Relaxed surfaces of MoF3 (Pm-3m)

Miller indices refer to the conventional cell with roughly a = 4.1 Å. A slab's termination, or an adsorbate's site, needn't be the most stable one. Unless it was free, the lattice is the bulk crystal's, which may come from another functional.

A (100) slab (18 F and 6 Mo atoms), relaxed in r2SCAN+U with the first 10 atoms held:
24
Lattice="5.8126 0 0 0 5.8126 0 0 0 26.9104" pbc="T T F"
F 0 0 11.4
F 2.906 2.906 11.4
Mo 0 0 13.455
F 1.453 1.453 13.455
F 4.359 1.453 13.455
Mo 2.906 2.906 13.455
F 1.453 4.359 13.455
F 4.359 4.359 13.455
F 0 0 15.51
F 2.906 2.906 15.51
F 0 0 7.352
Mo 0 0 9.275
F 1.475 1.475 9.313
F 4.338 1.475 9.313
F 1.475 4.338 9.313
F 4.338 4.338 9.313
Mo 2.906 2.906 9.4
Mo 2.906 2.906 17.51
Mo 0 0 17.636
F 1.475 1.475 17.597
F 4.338 1.475 17.597
F 1.475 4.338 17.597
F 4.338 4.338 17.597
F 0 0 19.558

A (100) slab (18 F and 6 Mo atoms, net moment 0.9 μB), relaxed in r2SCAN+U with the first 8 atoms held:
24
Lattice="5.8126 0 0 0 5.8126 0 0 0 24.8553" pbc="T T F"
F 0 0 11.4
F 2.906 2.906 11.4
Mo 0 0 13.455
F 1.453 1.453 13.455
F 4.359 1.453 13.455
Mo 2.906 2.906 13.455
F 1.453 4.359 13.455
F 4.359 4.359 13.455
F 0 0 7.477
F 2.906 2.906 7.453
Mo 0 0 9.335
Mo 2.906 2.906 9.319
F 1.449 1.449 9.427
F 4.364 1.449 9.427
F 1.449 4.364 9.427
F 4.364 4.364 9.427
F 0 0 15.464
F 2.906 2.906 15.574
Mo 2.906 2.906 17.565
Mo 0 0 17.777
F 1.487 1.487 17.825
F 4.325 1.487 17.825
F 1.487 4.325 17.825
F 4.325 4.325 17.825

A (310) slab (48 F and 16 Mo atoms, net moment 2 μB), relaxed in r2SCAN+U with the first 28 atoms held:
64
Lattice="8.2203 0 0 0 12.9974 0 0 0 24.9779" pbc="T T F"
F 0 3.249 10.539
F 4.11 3.249 10.539
F 0 9.748 10.539
F 4.11 9.748 10.539
Mo 0 11.698 11.189
F 2.055 11.698 11.189
Mo 4.11 11.698 11.189
F 6.165 11.698 11.189
F 0 0.65 11.839
F 4.11 0.65 11.839
F 0 7.149 11.839
F 4.11 7.149 11.839
Mo 0 2.599 12.489
F 2.055 2.599 12.489
Mo 4.11 2.599 12.489
F 6.165 2.599 12.489
F 0 4.549 13.139
F 4.11 4.549 13.139
F 0 11.048 13.139
F 4.11 11.048 13.139
Mo 0 6.499 13.789
F 2.055 6.499 13.789
Mo 4.11 6.499 13.789
F 6.165 6.499 13.789
F 0 1.95 14.439
F 4.11 1.95 14.439
F 0 8.448 14.439
F 4.11 8.448 14.439
F 4.025 4.582 6.721
F 3.584 2.001 8.025
F 0.013 8.388 8.018
F 0.535 2.034 8.055
F 4.113 8.405 8.16
F 6.203 3.657 8.443
Mo 4.082 3.944 8.526
Mo 0.01 3.908 8.646
Mo 2.077 0.684 8.693
F 2.013 4.268 8.753
F 7.926 5.84 9.207
F 4.344 5.903 9.306
F 0.418 12.494 9.316
F 3.723 12.468 9.3
Mo 8.212 7.818 9.844
F 2.156 7.681 9.946
Mo 4.133 7.816 9.892
F 6.09 7.893 10.029
F 2.054 10.262 15.032
Mo 0.013 10.384 15.176
Mo 4.095 10.385 15.18
F 6.164 10.638 15.174
F 4.556 5.711 15.675
F 7.793 5.704 15.695
F 0.318 12.391 15.875
F 3.783 12.385 15.889
F 6.162 0.953 16.29
Mo 4.117 1.295 16.309
Mo 8.205 1.297 16.313
Mo 6.17 4.611 16.378
F 2.05 1.576 16.521
F 4.648 3.197 16.835
F 7.698 3.202 16.865
F 0.004 9.861 17.024
F 4.105 9.85 17.025
F 6.156 4.997 18.212

A (110) slab (24 F and 8 Mo atoms), relaxed in r2SCAN+U with the first 12 atoms held:
32
Lattice="5.8126 0 0 0 8.2203 0 0 0 26.2052" pbc="T T F"
Mo 2.906 0 11.649
F 2.906 2.055 11.649
Mo 2.906 4.11 11.649
F 2.906 6.165 11.649
F 1.453 0 13.103
F 4.359 0 13.103
F 1.453 4.11 13.103
F 4.359 4.11 13.103
Mo 0 0 14.556
F 0 2.055 14.556
Mo 0 4.11 14.556
F 0 6.165 14.556
F 1.255 0 7.233
F 4.566 4.11 7.226
Mo 0.073 0 8.73
F 0.001 2.055 8.705
Mo 5.741 4.11 8.73
F 0.001 6.165 8.705
F 4.309 0 10.156
F 1.502 4.11 10.158
F 1.32 0 10.309
F 4.492 4.11 10.308
F 4.227 0 15.897
F 1.587 4.11 15.896
F 1.404 0 16.047
F 4.41 4.11 16.049
Mo 2.978 0 17.476
F 2.906 2.055 17.5
Mo 2.834 4.11 17.475
F 2.906 6.165 17.5
F 4.153 0 18.979
F 1.651 4.11 18.972

A (210) slab (36 F and 12 Mo atoms), relaxed in r2SCAN+U with the first 16 atoms held:
48
Lattice="8.2203 0 0 -4.1101 9.1905 0 0 0 24.6896" pbc="T T F"
F 0 2.757 10.966
F 4.11 2.757 10.966
F -2.055 7.352 10.966
Mo 0 7.352 10.966
F 2.055 7.352 10.966
Mo 4.11 7.352 10.966
F 0 0 11.885
F 4.11 0 11.885
Mo 0 1.838 12.804
F 2.055 1.838 12.804
Mo 4.11 1.838 12.804
F 6.165 1.838 12.804
F 0 6.433 12.804
F 4.11 6.433 12.804
F 0 3.676 13.723
F 4.11 3.676 13.723
F 4.11 2.474 7.606
F 0 2.494 7.676
F 0 5.021 7.747
F 4.11 5.111 7.659
Mo 0 0.493 8.25
F 2.051 0.532 8.306
Mo 4.11 0.516 8.25
F 6.169 0.532 8.306
F 0 7.761 8.971
F 4.11 7.76 8.98
Mo 4.11 3.871 9.113
F 1.963 3.777 9.241
F 6.257 3.777 9.241
Mo 0 3.861 9.159
F 0 5.37 10.447
F 4.11 5.395 10.457
F -2.143 5.555 14.543
F 2.143 5.555 14.543
F 0 0.806 14.592
F 4.11 0.884 14.617
Mo 4.11 5.522 14.613
Mo 0 5.52 14.672
F 4.11 7.373 15.401
F 0 7.462 15.406
F 4.11 4.713 16.262
F 0 4.688 16.398
Mo 0 0.04 16.491
F -2.06 9.18 16.484
Mo 0 9.157 16.528
F 2.06 9.18 16.484
F 0 1.073 18.051
F 0 9.155 18.409
